Relaxed structures from a DFT study of CH3CHO adsorbed on Ni-terminated δ-Ni2Si(100) (axes b < a < c)

They can include metastable forms and reference structures, such as a clean host or a free molecule. Learned potentials proposed many of the starting structures, and made any amorphous part.

A slab (C2H4Ni48OSi24), relaxed in rev-vdW-DF2 with the first 32 atoms held:
79
Lattice="10.2355 0 0 -0.551 10.2207 0 0 0 25" pbc="T T F"
Ni 0.311 1.679 6
Ni 7.85 4.234 6
Ni 5.154 6.789 6
Ni 2.457 9.344 6
Ni 4.737 0.949 6.646
Ni 2.041 3.504 6.646
Ni 9.58 6.059 6.646
Ni 6.883 8.614 6.646
Si 9.008 0.055 6.872
Si 6.311 2.61 6.872
Si 3.615 5.165 6.872
Si 0.918 7.72 6.872
Si 2.542 1.332 7.232
Si -0.155 3.887 7.232
Si 7.384 6.443 7.232
Si 4.687 8.998 7.232
Ni 8.507 2.226 7.459
Ni 5.81 4.782 7.459
Ni 3.114 7.337 7.459
Ni 0.417 9.892 7.459
Ni 6.777 0.401 8.104
Ni 4.081 2.956 8.104
Ni 1.384 5.511 8.104
Ni 8.923 8.067 8.104
Ni 0.762 2.154 8.508
Ni 8.3 4.709 8.508
Ni 5.604 7.264 8.508
Ni 2.907 9.819 8.508
Ni 9.268 0.329 9.154
Ni 6.571 2.884 9.154
Ni 3.874 5.439 9.154
Ni 1.178 7.994 9.154
Si 7.135 8.878 9.236
Si 4.987 1.232 9.353
Si 2.303 3.777 9.352
Si 9.847 6.325 9.36
Si 8.728 2.474 9.782
Si 6.033 5.014 9.795
Si 3.34 7.573 9.793
Si 0.649 10.13 9.779
Ni 2.776 1.58 9.936
Ni 0.084 4.134 9.936
Ni 7.62 6.684 9.894
Ni 4.92 9.25 9.885
Ni 4.5 3.393 10.543
Ni 1.803 5.953 10.54
Ni 7.145 0.872 10.579
Ni 9.363 8.472 10.567
Ni 0.357 1.729 11.041
Ni 7.903 4.296 11.032
Ni 2.496 9.389 11.04
Ni 5.187 6.811 11.082
Ni 6.869 8.6 11.427
Ni 4.745 0.906 11.604
Ni 2.031 3.489 11.583
Ni 9.54 6.07 11.609
Si 8.988 0.056 11.911
Ni 8.48 2.237 12.218
Ni 5.805 4.718 12.231
Si 7.345 6.439 12.215
Ni 3.069 7.31 12.228
Si 4.666 8.959 12.18
Ni 0.406 9.865 12.223
Si 2.54 1.317 12.264
Si 6.24 2.485 12.342
Si -0.161 3.893 12.267
Si 3.566 5.098 12.287
Si 0.828 7.646 12.283
Ni 4.047 2.915 12.911
Ni 1.356 5.478 12.905
Ni 6.857 0.24 12.975
Ni 8.757 8.137 12.971
H 8.79 8.968 14.416
C 7.669 8.581 14.647
O 6.752 9.458 14.579
H 6.627 6.966 15.576
H 8.416 6.828 15.659
C 7.568 7.522 15.706
H 7.54 7.999 16.701

A slab (C2H4Ni48OSi24), relaxed in rev-vdW-DF2 with the first 32 atoms held:
79
Lattice="10.2355 0 0 -0.551 10.2207 0 0 0 25" pbc="T T F"
Ni 0.311 1.679 6
Ni 7.85 4.234 6
Ni 5.154 6.789 6
Ni 2.457 9.344 6
Ni 4.737 0.949 6.646
Ni 2.041 3.504 6.646
Ni 9.58 6.059 6.646
Ni 6.883 8.614 6.646
Si 9.008 0.055 6.872
Si 6.311 2.61 6.872
Si 3.615 5.165 6.872
Si 0.918 7.72 6.872
Si 2.542 1.332 7.232
Si -0.155 3.887 7.232
Si 7.384 6.443 7.232
Si 4.687 8.998 7.232
Ni 8.507 2.226 7.459
Ni 5.81 4.782 7.459
Ni 3.114 7.337 7.459
Ni 0.417 9.892 7.459
Ni 6.777 0.401 8.104
Ni 4.081 2.956 8.104
Ni 1.384 5.511 8.104
Ni 8.923 8.067 8.104
Ni 0.762 2.154 8.508
Ni 8.3 4.709 8.508
Ni 5.604 7.264 8.508
Ni 2.907 9.819 8.508
Ni 9.268 0.329 9.154
Ni 6.571 2.884 9.154
Ni 3.874 5.439 9.154
Ni 1.178 7.994 9.154
Si 4.999 1.221 9.349
Si 2.305 3.774 9.323
Si 9.836 6.337 9.325
Si 7.14 8.891 9.345
Si 8.731 2.464 9.792
Si 6.038 5.019 9.786
Si 3.332 7.569 9.79
Si 0.643 10.13 9.787
Ni 2.777 1.577 9.925
Ni 0.082 4.136 9.899
Ni 7.615 6.693 9.918
Ni 4.918 9.242 9.929
Ni 7.195 0.844 10.539
Ni 4.506 3.392 10.534
Ni 9.335 8.513 10.531
Ni 1.784 5.936 10.601
Ni 0.349 1.714 11.048
Ni 7.89 4.277 11.048
Ni 5.196 6.827 11.039
Ni 2.494 9.389 11.041
Ni 2.017 3.487 11.549
Ni 9.562 6.032 11.549
Ni 4.715 0.926 11.581
Ni 6.862 8.597 11.575
Ni 8.478 2.2 12.223
Si -0.163 3.868 12.205
Ni 5.785 4.748 12.218
Si 3.549 5.098 12.212
Si 7.365 6.426 12.241
Ni 3.095 7.32 12.203
Si 0.851 7.639 12.232
Ni 0.388 9.856 12.22
Si 2.518 1.319 12.253
Si 6.241 2.533 12.3
Si 4.676 8.985 12.262
Si 8.389 10.206 12.292
Ni 6.742 0.361 12.909
Ni 4.033 2.924 12.887
Ni 8.888 8.016 12.885
Ni 1.351 5.462 13.01
H 9.121 4.427 14.935
O 1.409 5.468 14.935
H 8.995 6.177 14.903
C 9.321 5.329 15.544
C 0.535 5.446 15.813
H 8.727 5.305 16.465
H 0.883 5.528 16.862

A slab (C2H4Ni48OSi24), relaxed in rev-vdW-DF2 with the first 32 atoms held:
79
Lattice="10.2355 0 0 -0.551 10.2207 0 0 0 25" pbc="T T F"
Ni 0.311 1.679 6
Ni 7.85 4.234 6
Ni 5.154 6.789 6
Ni 2.457 9.344 6
Ni 4.737 0.949 6.646
Ni 2.041 3.504 6.646
Ni 9.58 6.059 6.646
Ni 6.883 8.614 6.646
Si 9.008 0.055 6.872
Si 6.311 2.61 6.872
Si 3.615 5.165 6.872
Si 0.918 7.72 6.872
Si 2.542 1.332 7.232
Si -0.155 3.887 7.232
Si 7.384 6.443 7.232
Si 4.687 8.998 7.232
Ni 8.507 2.226 7.459
Ni 5.81 4.782 7.459
Ni 3.114 7.337 7.459
Ni 0.417 9.892 7.459
Ni 6.777 0.401 8.104
Ni 4.081 2.956 8.104
Ni 1.384 5.511 8.104
Ni 8.923 8.067 8.104
Ni 0.762 2.154 8.508
Ni 8.3 4.709 8.508
Ni 5.604 7.264 8.508
Ni 2.907 9.819 8.508
Ni 9.268 0.329 9.154
Ni 6.571 2.884 9.154
Ni 3.874 5.439 9.154
Ni 1.178 7.994 9.154
Si 9.831 6.333 9.347
Si 7.143 8.879 9.341
Si 4.994 1.223 9.352
Si 2.3 3.775 9.351
Si 8.725 2.48 9.792
Si 6.035 5.018 9.77
Si 3.355 7.568 9.793
Si 0.647 10.135 9.782
Ni 2.766 1.569 9.932
Ni 0.08 4.14 9.919
Ni 4.927 9.246 9.917
Ni 7.617 6.688 9.961
Ni 7.199 0.835 10.537
Ni 4.467 3.365 10.514
Ni 1.794 5.956 10.536
Ni 9.348 8.512 10.525
Ni 0.336 1.736 11.037
Ni 2.513 9.374 11.035
Ni 7.899 4.324 11.058
Ni 5.24 6.84 11.061
Ni 4.717 0.91 11.584
Ni 2.002 3.481 11.583
Ni 9.536 6.086 11.588
Ni 6.911 8.575 11.58
Ni 5.74 4.704 12.111
Si 8.96 0.03 12.212
Ni 8.467 2.232 12.208
Si -0.191 3.914 12.247
Ni 3.118 7.299 12.207
Si 0.893 7.671 12.229
Si 4.714 8.963 12.243
Ni 0.411 9.884 12.183
Si 2.53 1.32 12.266
Si 6.233 2.517 12.294
Si 3.53 5.084 12.287
Si 7.333 6.395 12.44
Ni 6.762 0.354 12.894
Ni 4.037 2.912 12.897
Ni 1.342 5.493 12.891
Ni 8.949 8.1 12.918
O 7.26 6.319 14.132
C 8.231 7.287 14.55
H 9.111 6.765 14.967
H 6.769 8.8 15.065
C 7.641 8.294 15.506
H 8.385 9.05 15.794
H 7.305 7.77 16.421

A slab (C2H4Ni48OSi24), relaxed in rev-vdW-DF2 with the first 32 atoms held:
79
Lattice="10.2355 0 0 -0.551 10.2207 0 0 0 25" pbc="T T F"
Ni 0.311 1.679 6
Ni 7.85 4.234 6
Ni 5.154 6.789 6
Ni 2.457 9.344 6
Ni 4.737 0.949 6.646
Ni 2.041 3.504 6.646
Ni 9.58 6.059 6.646
Ni 6.883 8.614 6.646
Si 9.008 0.055 6.872
Si 6.311 2.61 6.872
Si 3.615 5.165 6.872
Si 0.918 7.72 6.872
Si 2.542 1.332 7.232
Si -0.155 3.887 7.232
Si 7.384 6.443 7.232
Si 4.687 8.998 7.232
Ni 8.507 2.226 7.459
Ni 5.81 4.782 7.459
Ni 3.114 7.337 7.459
Ni 0.417 9.892 7.459
Ni 6.777 0.401 8.104
Ni 4.081 2.956 8.104
Ni 1.384 5.511 8.104
Ni 8.923 8.067 8.104
Ni 0.762 2.154 8.508
Ni 8.3 4.709 8.508
Ni 5.604 7.264 8.508
Ni 2.907 9.819 8.508
Ni 9.268 0.329 9.154
Ni 6.571 2.884 9.154
Ni 3.874 5.439 9.154
Ni 1.178 7.994 9.154
Si 5 1.218 9.325
Si 2.296 3.781 9.333
Si 9.837 6.335 9.348
Si 7.144 8.885 9.35
Si 8.738 2.466 9.784
Si 6.031 5.017 9.786
Si 3.34 7.576 9.786
Si 0.641 10.129 9.792
Ni 2.776 1.579 9.906
Ni 0.078 4.137 9.926
Ni 7.615 6.687 9.933
Ni 4.923 9.244 9.928
Ni 7.204 0.837 10.528
Ni 1.796 5.958 10.534
Ni 9.34 8.509 10.539
Ni 4.479 3.386 10.595
Ni 0.354 1.723 11.046
Ni 7.893 4.272 11.039
Ni 5.193 6.839 11.037
Ni 2.493 9.378 11.048
Ni 4.706 0.928 11.552
Ni 2.026 3.473 11.563
Ni 9.558 6.038 11.579
Ni 6.862 8.595 11.584
Si 2.534 1.316 12.224
Ni 8.483 2.194 12.214
Si 6.247 2.545 12.172
Ni 5.794 4.772 12.2
Si 3.55 5.084 12.228
Ni 3.09 7.302 12.218
Ni 0.388 9.866 12.218
Si -0.167 3.867 12.257
Si 7.374 6.432 12.266
Si 0.852 7.652 12.284
Si 4.665 8.985 12.258
Si 8.386 10.2 12.301
Ni 6.729 0.378 12.881
Ni 1.352 5.469 12.886
Ni 8.89 8.027 12.908
Ni 4.077 2.911 13.006
O 3.879 2.947 14.927
H 6.199 4.312 14.891
H 6.632 2.647 15.25
C 6.098 3.525 15.665
C 4.669 3.189 15.851
H 6.575 3.834 16.602
H 4.258 3.14 16.879

A slab (C2H4Ni48OSi24), relaxed in rev-vdW-DF2 with the first 32 atoms held:
79
Lattice="10.2355 0 0 -0.551 10.2207 0 0 0 25" pbc="T T F"
Ni 0.311 1.679 6
Ni 7.85 4.234 6
Ni 5.154 6.789 6
Ni 2.457 9.344 6
Ni 4.737 0.949 6.646
Ni 2.041 3.504 6.646
Ni 9.58 6.059 6.646
Ni 6.883 8.614 6.646
Si 9.008 0.055 6.872
Si 6.311 2.61 6.872
Si 3.615 5.165 6.872
Si 0.918 7.72 6.872
Si 2.542 1.332 7.232
Si -0.155 3.887 7.232
Si 7.384 6.443 7.232
Si 4.687 8.998 7.232
Ni 8.507 2.226 7.459
Ni 5.81 4.782 7.459
Ni 3.114 7.337 7.459
Ni 0.417 9.892 7.459
Ni 6.777 0.401 8.104
Ni 4.081 2.956 8.104
Ni 1.384 5.511 8.104
Ni 8.923 8.067 8.104
Ni 0.762 2.154 8.508
Ni 8.3 4.709 8.508
Ni 5.604 7.264 8.508
Ni 2.907 9.819 8.508
Ni 9.268 0.329 9.154
Ni 6.571 2.884 9.154
Ni 3.874 5.439 9.154
Ni 1.178 7.994 9.154
Si 4.999 1.221 9.349
Si 2.305 3.774 9.323
Si 9.836 6.337 9.325
Si 7.14 8.891 9.345
Si 8.731 2.464 9.792
Si 6.038 5.019 9.787
Si 3.332 7.568 9.791
Si 0.643 10.13 9.787
Ni 2.777 1.577 9.925
Ni 0.082 4.136 9.897
Ni 7.615 6.692 9.918
Ni 4.918 9.241 9.929
Ni 7.195 0.843 10.539
Ni 4.505 3.391 10.534
Ni 9.334 8.513 10.531
Ni 1.783 5.936 10.602
Ni 0.349 1.713 11.048
Ni 7.89 4.277 11.048
Ni 5.195 6.827 11.04
Ni 2.494 9.389 11.042
Ni 2.017 3.486 11.549
Ni 9.561 6.032 11.549
Ni 4.715 0.926 11.581
Ni 6.861 8.596 11.575
Ni 8.477 2.199 12.223
Si -0.164 3.866 12.2
Ni 5.784 4.748 12.218
Si 3.548 5.098 12.215
Si 7.364 6.426 12.241
Ni 3.094 7.319 12.205
Si 0.85 7.638 12.236
Ni 0.388 9.855 12.219
Si 2.518 1.318 12.252
Si 6.24 2.533 12.301
Si 4.675 8.984 12.262
Si 8.388 10.205 12.292
Ni 6.741 0.36 12.909
Ni 4.033 2.924 12.888
Ni 8.887 8.016 12.885
Ni 1.348 5.459 13.011
H 9.123 4.342 14.93
O 1.393 5.446 14.936
H 8.969 6.088 14.889
C 9.305 5.25 15.536
C 0.516 5.389 15.811
H 8.709 5.217 16.455
H 0.86 5.455 16.862
